Relaxed structures from a DFT study of interstitial H near the interface of SiO2 on Si0.75Ge0.25(001) strained to Si

They can include metastable forms and reference structures, such as a clean host or a free molecule. Learned potentials proposed many of the starting structures, and made any amorphous part.

A periodic cell (Ge20H7O69Si113, charge -1), relaxed in r2SCAN:
209
Lattice="10.8886 0 0 0 10.8886 0 0.5327 0.1803 30.2467" pbc="T T T"
O 2.796 8.233 0.128
O 8.271 2.718 0.212
Si 4.469 4.111 0.639
Si 1.689 7.088 0.603
Si 3.931 9.325 0.631
Si 1.306 1.252 0.708
Si 7.248 1.552 0.776
Si 9.424 3.75 0.821
Si 7.468 7.371 0.78
Si 9.165 9.091 0.776
Si 2.9 5.433 1.807
Si 5.587 8.214 1.943
Si 2.843 0.041 1.994
Si 8.337 5.509 1.978
Si 0.116 8.173 1.985
Si 10.901 2.54 2.133
Si 5.686 2.742 2.077
H 0.289 5.219 2.107
Si 8.297 10.843 2.112
Si 1.261 4.293 3.047
Si 4.229 6.776 3.265
Si 4.166 1.454 3.365
Si 6.997 4.153 3.403
Si 9.68 6.817 3.387
Si 1.468 9.553 3.351
Si 6.824 9.578 3.419
Si 9.614 1.264 3.539
Si 2.758 2.885 4.619
Si 2.869 8.166 4.655
Si 8.271 8.209 4.707
Ge 5.474 0.054 4.793
Si 8.314 2.761 4.786
Ge 0.105 5.434 4.798
Ge 5.528 5.436 4.763
Ge 0.137 10.825 4.865
Ge 1.547 1.436 6.125
Si 4.151 4.05 6.131
Ge 1.533 6.835 6.143
Ge 6.94 6.845 6.148
Si 4.144 9.504 6.142
Ge 6.923 1.418 6.178
Si 9.654 4.062 6.203
Si 9.601 9.481 6.192
Si 5.534 2.771 7.542
Si 2.872 5.439 7.536
Si 8.29 5.432 7.531
Si 5.534 8.195 7.528
Si 10.998 8.159 7.534
Si 2.829 10.883 7.524
Si 8.286 10.892 7.546
Si 11.017 2.717 7.556
Si 4.179 1.383 8.864
Si 9.632 1.376 8.917
Si 1.507 4.071 8.891
Si 6.934 4.086 8.903
Si 4.193 6.831 8.909
Si 9.646 6.793 8.882
Si 1.468 9.524 8.886
Si 6.909 9.537 8.892
Si 8.288 8.165 10.219
Si 2.875 2.74 10.267
Si 8.292 2.753 10.292
Ge 5.56 5.441 10.294
Ge 10.997 5.402 10.271
Si 2.837 8.203 10.272
Ge 5.515 10.912 10.266
Ge 10.985 10.863 10.298
Si 9.587 9.473 11.647
Ge 1.525 1.374 11.679
Ge 6.883 1.417 11.7
Si 4.208 4.068 11.696
Si 9.649 4.065 11.708
Ge 1.505 6.792 11.674
Ge 6.969 6.832 11.696
Si 4.156 9.568 11.68
Si 10.928 8.102 13.008
Si 5.547 8.236 12.996
Si 8.214 10.824 12.987
Si 11.031 2.718 13.051
Si 2.901 5.431 13.071
Si 8.326 5.431 13.098
Si 2.849 10.905 13.134
Si 5.527 2.781 13.162
Si 9.598 1.286 14.253
Si 1.411 9.43 14.315
Si 1.546 4.056 14.411
Si 4.26 6.886 14.372
Si 6.868 9.527 14.429
Si 6.968 4.132 14.503
Si 9.638 6.8 14.5
Si 4.175 1.418 14.562
Si 10.888 10.748 15.587
Si 8.364 2.648 15.704
Si 2.797 8.158 15.702
Ge 11.081 5.411 15.82
Ge 5.76 5.736 15.842
Si 8.262 8.218 15.804
Si 3.016 2.971 15.946
Ge 5.569 10.915 15.909
O 1.067 0.88 16.305
Si 10.068 3.615 16.981
Si 4.199 4.599 17.084
Si 1.809 6.572 17.12
Si 3.949 9.608 17.101
Si 9.409 9.754 17.095
Si 7.29 1.158 17.153
Si 0.801 2.006 17.44
O 2.309 2.622 17.45
Ge 6.93 7.176 17.498
O 3.02 5.603 17.657
O 8.361 10.903 17.658
H 3.022 10.529 17.817
H 9.645 3.974 18.348
O 5.006 3.975 18.357
O 1.101 7.216 18.439
O 9.985 8.966 18.421
O 6.794 2.005 18.46
Si 5.336 8.559 18.613
O 11.189 1.214 18.763
Si 6.312 3.406 19.11
O 7.541 4.473 19.148
O 9.586 6.414 19.187
Si 10.626 7.671 19.165
Si 8.003 6.027 19.375
O 5.939 9.848 19.462
O 4.758 7.529 19.767
Si 10.917 1.239 20.35
O 5.843 3.118 20.615
O 9.329 1.183 20.726
O 11.036 8.133 20.66
O 0.673 2.604 20.894
O 4.653 0.79 21.018
O 7.745 6.326 20.966
Si 5.643 10.407 20.958
O 0.701 10.777 20.958
O 3.259 2.965 21.252
Si 4.566 7.667 21.374
Si 4.72 2.344 21.473
O 1.597 4.968 21.615
Si 10.937 9.44 21.607
O 7.041 10.893 21.581
O 3.04 7.271 21.728
Si 8.597 0.256 21.85
Si 1.781 3.35 21.793
O 4.936 9.197 21.785
O 9.358 9.716 21.868
O 5.523 6.667 22.2
Si 7.023 6.11 22.407
Si 2.325 6.072 22.547
O 7 4.551 22.87
O 5.221 2.524 23.004
O 0.805 9.169 22.997
O 8.742 0.968 23.283
O 1.508 2.839 23.298
O 3.464 5.249 23.35
O 1.309 6.683 23.636
O 7.717 6.973 23.589
Si 6.215 3.501 23.838
H 1.953 3.248 24.048
Si 0.67 8.067 24.169
O 10.016 7.794 24.476
Si 8.101 1.205 24.742
O 7.216 2.562 24.687
O 5.343 4.37 24.887
Si 3.919 5.121 24.888
Si 8.593 7.227 24.929
O 7.197 10.796 25.152
O 2.749 4.205 25.546
O 1.403 8.596 25.483
O 4.046 6.578 25.558
O 8.768 5.813 25.71
O 9.339 1.431 25.753
O 7.949 8.355 25.905
O 5.435 8.831 25.951
H 2.825 10.595 26.1
Si 6.883 9.553 26.161
O 0.778 2.681 26.401
Si 4.544 7.661 26.661
Si 2.14 9.425 26.661
Si 10.171 2.233 26.881
Si 2.052 3.565 26.862
O 9.369 3.614 27.19
Si 9.005 5.199 27.197
O 3.246 8.397 27.293
O 3.15 2.62 27.568
O 5.319 4.16 27.634
O 1.036 9.926 27.729
O 6.929 10.178 27.656
O 1.653 4.779 27.833
O 5.407 6.835 27.762
O 10.222 6.04 27.881
O 5.405 1.458 27.96
O 7.63 5.394 28.009
O 10.353 1.188 28.11
Si 4.601 2.831 28.25
Si 6.054 5.45 28.319
Si 6.156 0.233 28.729
Si 0.586 5.529 28.795
Si 11.03 10.757 28.796
O 9.921 9.765 29.44
O 1.379 6.729 29.523
O 5.082 10.209 29.523
H 7.714 7.346 29.585
O 7.219 0.91 29.723
O 4.457 3.135 29.83
O 10.863 4.435 29.799
O 5.842 5.349 29.922
O 1.056 0.314 30.037
H 2.375 2.415 30.007

A periodic cell (Ge20H7O69Si113, charge -1), relaxed in r2SCAN:
209
Lattice="10.8886 0 0 0 10.8886 0 0.5327 0.1803 30.2467" pbc="T T T"
O 2.92 8.188 0.109
O 8.365 2.72 0.25
Si 1.764 7.083 0.522
Si 1.288 1.243 0.735
Si 4.426 4.103 0.655
Si 9.102 9.091 0.746
Si 3.973 9.334 0.663
Si 7.286 1.581 0.771
H 10.094 6.738 0.829
Si 7.435 7.373 0.786
Si 9.475 3.795 0.851
Si 10.851 7.915 1.734
Si 2.857 5.423 1.855
Si 8.342 5.533 1.97
Si 5.59 8.21 1.979
Si 2.794 10.872 2.016
Si 5.695 2.751 2.061
Si 8.314 10.863 2.1
Si 0.07 2.608 2.187
Si 4.2 1.39 3.316
Si 1.515 4.088 3.316
Si 4.208 6.791 3.289
Si 1.371 9.428 3.265
Si 7.007 4.162 3.39
Si 9.64 6.824 3.43
Si 6.87 9.57 3.426
Si 9.631 1.283 3.534
Si 2.845 8.195 4.641
Si 2.88 2.766 4.711
Ge 5.502 0.029 4.793
Si 8.314 2.764 4.779
Ge 0.134 5.428 4.755
Ge 5.541 5.449 4.751
Si 8.293 8.215 4.764
Ge 0.148 10.788 4.811
Ge 1.51 1.39 6.138
Ge 1.537 6.845 6.129
Si 4.145 9.498 6.136
Ge 6.931 1.419 6.176
Si 4.193 4.087 6.162
Si 9.666 4.068 6.179
Ge 6.933 6.848 6.166
Si 9.621 9.508 6.212
Si 8.308 5.439 7.526
Si 2.865 5.455 7.543
Si 5.531 8.202 7.539
Si 11.007 8.161 7.537
Si 2.845 10.882 7.527
Si 11.017 2.728 7.555
Si 5.551 2.766 7.554
Si 8.293 10.904 7.558
Si 4.185 1.387 8.872
Si 9.638 1.385 8.926
Si 1.513 4.073 8.895
Si 6.953 4.093 8.905
Si 4.197 6.837 8.92
Si 9.654 6.801 8.888
Si 1.481 9.523 8.891
Si 6.916 9.542 8.898
Si 8.296 8.171 10.226
Si 2.883 2.745 10.274
Si 8.302 2.759 10.303
Ge 5.573 5.447 10.296
Ge 11.006 5.41 10.275
Si 2.848 8.209 10.286
Ge 5.524 10.917 10.274
Ge 10.995 10.867 10.3
Ge 1.534 1.378 11.686
Ge 6.891 1.423 11.709
Si 4.219 4.074 11.7
Si 9.659 4.075 11.715
Ge 1.511 6.799 11.682
Ge 6.977 6.84 11.703
Si 9.597 9.481 11.652
Si 4.166 9.576 11.692
Si 10.936 8.111 13.018
Si 5.558 8.245 13.006
Si 8.225 10.831 12.995
Si 11.042 2.727 13.057
Si 2.913 5.439 13.076
Si 8.336 5.442 13.106
Si 2.859 10.913 13.144
Si 5.536 2.789 13.171
Si 9.609 1.296 14.259
Si 1.42 9.439 14.325
Si 1.558 4.065 14.419
Si 4.27 6.894 14.381
Si 6.88 9.536 14.439
Si 6.978 4.143 14.511
Si 9.647 6.81 14.511
Si 4.184 1.427 14.573
Si 10.898 10.76 15.595
Si 8.376 2.659 15.71
Si 2.807 8.167 15.711
Ge 11.093 5.421 15.828
Si 8.273 8.229 15.817
Ge 5.771 5.748 15.853
Ge 5.58 10.925 15.918
Si 3.026 2.982 15.958
O 1.074 0.895 16.313
Si 10.077 3.626 16.991
Si 4.21 4.611 17.094
Si 1.818 6.583 17.133
Si 3.959 9.617 17.109
Si 9.42 9.766 17.106
Si 7.302 1.171 17.162
Si 0.809 2.015 17.453
O 2.317 2.633 17.462
Ge 6.941 7.189 17.513
O 3.03 5.615 17.667
O 8.372 10.915 17.667
H 3.03 10.539 17.821
O 5.021 3.991 18.366
H 9.65 3.99 18.354
O 9.999 8.982 18.432
O 6.81 2.024 18.467
O 1.111 7.228 18.452
Si 5.346 8.575 18.626
O 11.199 1.219 18.774
Si 6.327 3.423 19.121
O 7.554 4.491 19.164
O 9.598 6.435 19.209
Si 10.64 7.69 19.182
Si 8.015 6.046 19.396
O 5.941 9.871 19.468
O 4.774 7.546 19.783
Si 10.926 1.263 20.362
O 5.857 3.132 20.624
O 9.338 1.209 20.738
O 11.055 8.161 20.674
O 0.679 2.639 20.883
O 4.652 0.814 21.021
O 7.755 6.344 20.987
Si 5.646 10.434 20.963
O 0.709 10.807 20.986
O 3.265 3.002 21.231
Si 4.579 7.691 21.39
Si 4.719 2.37 21.473
O 1.599 4.999 21.635
Si 10.944 9.464 21.626
O 7.045 10.924 21.58
O 3.053 7.295 21.741
Si 1.789 3.378 21.787
O 4.944 9.224 21.793
Si 8.601 0.278 21.856
O 9.36 9.736 21.869
O 5.538 6.7 22.223
Si 7.032 6.126 22.429
Si 2.338 6.1 22.566
O 6.999 4.563 22.874
O 5.203 2.552 23.008
O 0.799 9.192 23.024
O 8.744 0.979 23.295
O 1.527 2.841 23.283
O 3.481 5.271 23.357
O 7.731 6.969 23.622
O 1.341 6.718 23.668
Si 6.209 3.517 23.843
H 1.979 3.238 24.036
Si 0.677 8.092 24.202
O 10.028 7.788 24.498
Si 8.081 1.208 24.746
O 7.202 2.567 24.685
O 5.353 4.391 24.9
Si 3.917 5.121 24.899
Si 8.604 7.236 24.963
O 7.172 10.799 25.14
O 2.757 4.164 25.515
O 1.386 8.638 25.524
O 4.017 6.567 25.596
O 9.299 1.431 25.779
O 8.774 5.837 25.771
O 7.963 8.38 25.919
O 5.442 8.817 25.951
H 2.819 10.626 26.135
Si 6.878 9.562 26.164
O 0.779 2.613 26.34
Si 4.544 7.661 26.677
Si 2.146 9.452 26.702
Si 2.032 3.519 26.817
Si 10.173 2.227 26.878
O 9.417 3.629 27.208
Si 9.012 5.205 27.251
O 3.262 8.422 27.308
O 3.132 2.604 27.561
O 5.288 4.166 27.652
O 1.568 4.727 27.748
O 6.923 10.203 27.652
O 5.422 6.837 27.768
O 1.074 9.947 27.808
O 5.392 1.471 27.983
O 10.206 6.053 27.969
O 10.36 1.196 28.115
O 7.619 5.348 28.051
Si 4.57 2.834 28.261
Si 6.039 5.445 28.342
Si 6.185 0.267 28.742
Si 0.63 5.532 28.794
Si 10.999 10.764 28.829
O 1.616 6.669 29.377
O 9.862 9.762 29.406
H 7.648 7.306 29.606
O 5.151 10.246 29.584
O 7.276 0.979 29.684
O 4.4 3.142 29.84
O 10.975 4.465 29.87
O 5.788 5.352 29.943
H 2.357 2.347 29.979
O 0.933 0.329 30.134

A periodic cell (Ge20H7O69Si113, charge +1), relaxed in r2SCAN:
209
Lattice="10.8886 0 0 0 10.8886 0 0.5327 0.1803 30.2467" pbc="T T T"
O 2.796 8.229 0.134
O 8.291 2.735 0.235
Si 4.667 3.861 0.471
Si 1.596 7.189 0.568
Si 3.927 9.353 0.595
Si 1.308 1.344 0.708
Si 7.257 1.552 0.741
Si 7.448 7.403 0.733
Si 9.137 9.136 0.731
Si 9.411 3.803 0.823
H 3.294 4.551 1.008
Si 5.571 8.235 1.909
Si 2.818 0.061 1.957
Si 2.604 5.609 2.049
Si 8.31 5.555 1.955
Si 0.064 8.253 1.979
Si 5.731 2.719 2.138
Si 8.283 10.857 2.091
Si 10.894 2.62 2.164
Si 4.176 1.402 3.348
Si 4.233 6.823 3.286
Si 1.463 9.586 3.344
Si 1.414 4.061 3.383
Si 7.007 4.197 3.413
Si 9.68 6.829 3.378
Si 6.831 9.569 3.402
Si 9.591 1.292 3.522
Si 2.856 2.777 4.733
Si 2.845 8.199 4.666
Si 8.276 8.209 4.711
Ge 5.496 0.035 4.8
Si 8.296 2.772 4.79
Ge 0.088 5.447 4.805
Ge 5.524 5.46 4.769
Ge 0.108 10.84 4.845
Ge 1.522 6.855 6.147
Ge 1.497 1.409 6.166
Ge 6.914 1.427 6.185
Si 4.171 4.095 6.172
Si 9.629 4.069 6.208
Ge 6.934 6.863 6.159
Si 4.14 9.517 6.153
Si 9.593 9.494 6.193
Si 8.277 5.446 7.541
Si 5.527 8.209 7.54
Si 10.983 8.172 7.542
Si 2.824 10.887 7.543
Si 10.996 2.739 7.574
Si 5.529 2.77 7.56
Si 2.851 5.463 7.555
Si 8.277 10.901 7.552
Si 4.167 1.393 8.881
Si 9.619 1.38 8.928
Si 1.496 4.083 8.905
Si 6.925 4.096 8.915
Si 4.189 6.844 8.922
Si 9.635 6.804 8.892
Si 1.458 9.529 8.899
Si 6.9 9.551 8.902
Si 8.276 8.174 10.227
Si 2.863 2.75 10.279
Si 8.28 2.757 10.301
Ge 10.985 5.415 10.282
Ge 5.551 5.45 10.305
Si 2.831 8.212 10.283
Ge 5.507 10.922 10.278
Ge 10.976 10.872 10.308
Ge 1.515 1.382 11.689
Ge 6.872 1.426 11.711
Si 4.198 4.076 11.704
Si 9.637 4.072 11.713
Ge 1.496 6.802 11.681
Ge 6.96 6.842 11.705
Si 9.576 9.482 11.654
Si 4.147 9.577 11.69
Si 10.917 8.111 13.012
Si 5.539 8.245 13.003
Si 8.203 10.832 12.992
Si 11.019 2.726 13.057
Si 2.89 5.44 13.076
Si 8.317 5.439 13.104
Si 2.84 10.913 13.141
Si 5.517 2.79 13.169
Si 9.585 1.294 14.257
Si 1.4 9.437 14.317
Si 1.535 4.064 14.415
Si 4.251 6.892 14.375
Si 6.861 9.535 14.435
Si 6.959 4.14 14.509
Si 9.631 6.807 14.504
Si 4.166 1.425 14.567
Si 10.88 10.758 15.59
Si 8.354 2.657 15.709
Si 2.788 8.165 15.699
Ge 11.07 5.417 15.823
Ge 5.752 5.745 15.843
Si 8.259 8.229 15.804
Si 3.008 2.98 15.949
Ge 5.558 10.921 15.911
O 1.061 0.905 16.279
Si 10.059 3.622 16.987
Si 4.19 4.608 17.085
Si 1.798 6.582 17.12
Si 3.936 9.614 17.098
Si 9.404 9.764 17.105
Si 7.278 1.164 17.157
Si 0.794 2.009 17.438
O 2.301 2.63 17.448
Ge 6.928 7.181 17.491
O 3.011 5.613 17.648
O 8.35 10.909 17.653
H 3.006 10.537 17.806
O 4.998 3.983 18.351
H 9.635 3.985 18.351
O 1.093 7.23 18.433
O 9.975 8.974 18.426
O 6.777 2.009 18.459
Si 5.327 8.56 18.603
O 11.182 1.197 18.744
Si 6.299 3.411 19.111
O 7.53 4.475 19.137
O 9.581 6.417 19.173
Si 10.618 7.676 19.168
Si 8 6.026 19.363
O 5.923 9.852 19.445
O 4.754 7.52 19.747
Si 10.908 1.229 20.334
O 5.826 3.125 20.613
O 9.319 1.165 20.703
O 11.03 8.13 20.664
O 0.654 2.602 20.868
O 7.736 6.333 20.949
Si 5.631 10.401 20.948
O 4.647 0.788 21.014
O 0.7 10.775 20.95
O 3.241 2.959 21.25
Si 4.556 7.659 21.354
Si 4.704 2.342 21.466
O 1.572 4.966 21.601
Si 10.941 9.441 21.607
O 7.036 10.869 21.568
O 3.029 7.262 21.702
Si 8.588 0.246 21.832
Si 1.757 3.346 21.773
O 4.925 9.187 21.768
O 9.365 9.716 21.886
O 5.507 6.654 22.183
Si 7.009 6.102 22.383
Si 2.316 6.066 22.521
O 7.003 4.543 22.851
O 5.209 2.524 22.999
O 0.823 9.17 22.995
O 8.716 0.98 23.259
O 1.473 2.839 23.281
O 3.457 5.229 23.316
O 1.34 6.683 23.646
O 7.695 6.966 23.572
Si 6.212 3.5 23.817
H 1.946 3.24 24.015
Si 0.675 8.062 24.155
O 10.019 7.768 24.43
Si 8.095 1.213 24.719
O 7.199 2.562 24.692
Si 3.928 5.137 24.844
O 5.349 4.384 24.87
Si 8.599 7.212 24.885
O 7.22 10.798 25.178
O 4.06 6.602 25.503
O 1.353 8.594 25.508
O 2.769 4.242 25.556
O 9.349 1.45 25.715
O 8.773 5.799 25.681
O 7.974 8.329 25.89
O 5.463 8.835 25.971
H 2.835 10.583 26.041
Si 6.926 9.532 26.153
O 0.79 2.699 26.378
Si 4.546 7.662 26.624
Si 2.15 9.43 26.633
Si 10.179 2.245 26.835
Si 2.069 3.566 26.837
O 9.379 3.616 27.192
Si 9.011 5.196 27.158
O 3.253 8.397 27.271
O 3.164 2.591 27.531
O 5.359 4.098 27.576
O 5.373 6.792 27.738
O 7.006 10.106 27.682
O 5.447 1.356 27.773
O 1.111 9.969 27.76
O 1.677 4.742 27.872
O 10.23 6.031 27.862
O 7.639 5.394 27.994
O 10.356 1.21 28.076
Si 4.662 2.725 28.095
Si 6.056 5.417 28.236
Si 6.187 0.204 28.664
Si 0.593 5.532 28.766
Si 11.063 10.811 28.769
O 9.964 9.805 29.424
O 1.379 6.749 29.497
H 7.695 7.328 29.549
O 5.093 10.226 29.497
O 7.181 0.98 29.676
O 4.641 2.896 29.725
O 10.886 4.497 29.847
O 5.814 5.273 29.863
O 1.045 0.438 30.028
H 2.426 2.542 30.065

A periodic cell (Ge20H7O69Si113, charge +1), relaxed in HSE06:
209
Lattice="10.8886 0 0 0 10.8886 0 0.5327 0.1803 30.2467" pbc="T T T"
O 2.822 8.245 0.125
O 8.368 2.742 0.246
Si 1.483 7.394 0.403
Si 4.491 4.058 0.636
Si 3.966 9.364 0.635
Si 1.293 1.282 0.699
Si 7.296 1.586 0.736
Si 9.123 9.139 0.741
Si 9.46 3.824 0.847
Si 7.466 7.381 0.763
H 2.084 5.995 1.032
Si 5.595 8.213 1.931
Si 2.836 0.059 1.975
Si 8.321 5.535 1.988
Si 0.058 8.274 2.006
Si 5.747 2.745 2.071
Si 3.009 5.221 2.084
Si 8.293 10.87 2.091
Si 0.054 2.606 2.161
Si 4.241 1.402 3.331
Si 4.251 6.826 3.311
Si 1.484 4 3.4
Si 7.018 4.159 3.418
Si 9.715 6.792 3.382
Si 1.5 9.576 3.357
Si 6.865 9.557 3.403
Si 9.62 1.289 3.517
Si 2.872 8.185 4.681
Si 8.317 8.196 4.704
Si 2.91 2.725 4.755
Si 8.327 2.762 4.79
Ge 0.154 5.417 4.789
Ge 5.557 5.443 4.775
Ge 0.129 10.831 4.844
Ge 5.526 10.908 4.797
Ge 1.529 1.379 6.179
Ge 6.944 1.413 6.183
Si 4.202 4.08 6.179
Si 9.672 4.057 6.196
Ge 1.55 6.837 6.153
Ge 6.971 6.851 6.157
Si 4.17 9.506 6.155
Si 9.619 9.481 6.194
Si 8.317 5.43 7.533
Si 5.558 8.197 7.535
Si 11.009 8.159 7.539
Si 0.138 2.727 7.57
Si 5.563 2.758 7.561
Si 2.881 5.447 7.558
Si 2.858 10.864 7.553
Si 8.304 10.888 7.55
Si 4.195 1.383 8.877
Si 9.646 1.37 8.922
Si 1.523 4.07 8.903
Si 6.961 4.085 8.907
Si 4.218 6.834 8.916
Si 9.661 6.794 8.887
Si 1.485 9.509 8.898
Si 6.927 9.54 8.898
Si 8.302 8.164 10.219
Si 2.892 2.74 10.273
Si 8.308 2.745 10.295
Ge 5.583 5.439 10.294
Ge 11.011 5.407 10.276
Si 2.857 8.197 10.28
Ge 5.534 10.912 10.274
Ge 11.003 10.86 10.299
Si 9.601 9.472 11.644
Ge 1.541 1.372 11.68
Ge 6.898 1.419 11.709
Si 4.225 4.068 11.693
Si 9.66 4.065 11.703
Ge 1.521 6.793 11.682
Ge 6.984 6.835 11.698
Si 4.168 9.569 11.681
Si 11.042 2.72 13.041
Si 10.938 8.108 13.007
Si 5.556 8.237 12.991
Si 8.23 10.819 12.983
Si 2.919 5.429 13.067
Si 8.339 5.431 13.092
Si 2.864 10.903 13.133
Si 5.538 2.785 13.161
Si 9.613 1.289 14.239
Si 1.423 9.435 14.313
Si 1.556 4.054 14.397
Si 4.27 6.887 14.365
Si 6.879 9.527 14.419
Si 6.978 4.138 14.495
Si 9.644 6.803 14.491
Si 4.184 1.421 14.554
Si 10.895 10.753 15.579
Si 8.377 2.65 15.68
Si 2.808 8.158 15.691
Ge 11.092 5.412 15.795
Ge 5.771 5.745 15.834
Si 8.259 8.214 15.793
Si 3.017 2.971 15.936
Ge 5.58 10.917 15.891
O 1.06 0.881 16.308
Si 10.074 3.62 16.957
Si 7.3 1.166 17.133
Si 4.202 4.601 17.067
Si 1.813 6.573 17.107
Si 3.957 9.616 17.081
Si 9.408 9.753 17.073
Si 0.803 2.011 17.44
O 2.31 2.625 17.428
Ge 6.93 7.183 17.498
O 3.024 5.605 17.627
O 8.367 10.907 17.622
H 3.023 10.545 17.772
O 5.02 3.981 18.327
H 9.627 4.004 18.307
O 6.804 2.023 18.425
O 1.094 7.213 18.415
O 9.988 8.959 18.383
Si 5.328 8.576 18.61
O 11.195 1.243 18.771
Si 6.315 3.411 19.093
O 7.541 4.479 19.14
Si 10.626 7.677 19.148
O 9.586 6.424 19.18
Si 8.009 6.027 19.371
O 5.92 9.866 19.453
O 4.738 7.551 19.753
Si 10.911 1.258 20.356
O 5.83 3.115 20.588
O 11.037 8.158 20.633
O 9.323 1.199 20.718
O 0.657 2.622 20.908
O 4.635 0.802 21.015
O 7.744 6.333 20.955
Si 5.626 10.422 20.95
O 0.688 10.795 20.965
O 3.247 2.985 21.242
Si 4.554 7.686 21.36
Si 4.705 2.357 21.454
O 1.586 4.978 21.647
Si 10.917 9.454 21.589
O 7.027 10.908 21.564
O 3.036 7.277 21.723
Si 8.583 0.263 21.825
Si 1.774 3.359 21.797
O 4.922 9.212 21.774
O 9.336 9.722 21.833
O 5.52 6.692 22.179
Si 7.013 6.13 22.388
Si 2.327 6.089 22.554
O 6.98 4.578 22.866
O 5.208 2.549 22.983
O 0.748 9.17 22.997
O 8.734 0.958 23.269
O 1.52 2.832 23.3
O 3.468 5.271 23.359
O 7.705 6.992 23.574
O 1.34 6.713 23.663
Si 6.2 3.517 23.816
H 1.985 3.24 24.033
Si 0.648 8.076 24.17
O 10.017 7.734 24.511
Si 8.086 1.223 24.709
O 7.208 2.578 24.658
O 5.334 4.362 24.896
Si 3.925 5.135 24.886
Si 8.563 7.233 24.918
O 7.179 10.827 25.151
O 1.345 8.65 25.494
O 2.753 4.235 25.568
O 4.064 6.584 25.571
O 9.316 1.456 25.737
O 8.664 5.822 25.729
O 7.942 8.384 25.886
O 5.433 8.854 25.97
Si 6.88 9.579 26.142
H 2.812 10.634 26.07
O 0.74 2.737 26.401
Si 2.131 9.466 26.635
Si 4.532 7.686 26.653
Si 10.139 2.258 26.856
Si 2.018 3.607 26.852
O 9.324 3.622 27.213
Si 8.916 5.193 27.191
O 3.23 8.43 27.27
O 3.082 2.659 27.614
O 6.928 10.213 27.646
O 5.252 4.182 27.668
O 1.603 4.828 27.825
O 5.364 6.865 27.793
O 1.088 9.974 27.774
O 10.126 6.044 27.888
O 5.354 1.472 27.964
O 10.345 1.213 28.09
O 7.566 5.374 28.055
Si 4.55 2.84 28.252
Si 5.989 5.473 28.331
Si 6.171 0.278 28.703
Si 0.531 5.598 28.737
Si 11.022 10.797 28.78
O 1.307 6.89 29.375
O 9.926 9.774 29.418
H 7.731 7.302 29.579
O 5.142 10.249 29.56
O 7.239 1.001 29.672
O 4.436 3.111 29.852
O 10.936 4.608 29.906
O 5.745 5.379 29.946
H 2.372 2.416 29.982
O 0.974 0.361 30.085
